Relaxed point defects in SrPa2O6 (P-31m)

Each is one defect in a periodic cell, named by the atoms that it adds and removes. Nearby atoms may have rearranged, and its site needn't be the most stable one. Unless it was free, the lattice is the bulk crystal's, which may come from another functional.

F in place of one O atom (FO35Pa12Sr6, atomic moments summing to 0.9 μB), loosely relaxed in r2SCAN:
54
Lattice="0 10.42 0 9.024 5.21 0 -3.008 5.21 -9.7736" pbc="T T T"
Sr 3.017 15.624 -9.771
F -0.934 15.627 -8.538
O 1.901 7.119 -8.371
O -1.051 8.532 -8.373
O 2.24 10.417 -8.378
O -1.056 12.299 -8.372
O 4.937 12.324 -8.396
O 1.903 13.712 -8.368
O 5.218 15.626 -8.401
O 4.933 18.929 -8.397
Pa 0.035 6.998 -7.286
Pa 3.037 8.68 -7.314
Pa 3.038 12.151 -7.314
Pa 0.033 13.835 -7.285
Pa 6.035 13.892 -7.348
Pa 6.032 17.362 -7.348
O 0.798 5.208 -6.298
O -1.879 7.089 -6.292
O 4.134 7.104 -6.276
O 3.857 10.416 -6.267
O -1.882 13.746 -6.293
O 4.136 13.725 -6.275
O 6.826 15.627 -6.281
O 1.141 8.534 -6.228
O 1.137 12.299 -6.228
Sr 0.005 10.414 -4.876
Sr 6.025 10.417 -4.878
Sr 3.007 15.626 -4.894
O -0.813 5.205 -3.492
O 1.903 7.108 -3.483
O 7.916 7.113 -3.501
O 4.898 8.529 -3.498
O 2.19 10.416 -3.477
O 4.898 12.302 -3.497
O 1.901 13.722 -3.484
O 7.915 13.717 -3.501
O 5.189 15.626 -3.516
Pa 5.997 6.95 -2.47
Pa 5.997 13.882 -2.471
Pa -0.007 3.472 -2.436
Pa -0.008 6.939 -2.437
Pa 2.996 8.678 -2.427
Pa 2.994 12.154 -2.427
O 1.081 1.898 -1.376
O 0.798 5.206 -1.379
O 6.79 5.206 -1.408
O 4.108 7.11 -1.393
O 1.081 8.512 -1.377
O 7.1 8.503 -1.394
O 7.099 12.326 -1.394
O 4.108 13.722 -1.394
O 3.784 10.417 -1.349
Sr 8.904 5.204 -0.077
Sr 3.034 5.207 -0.003
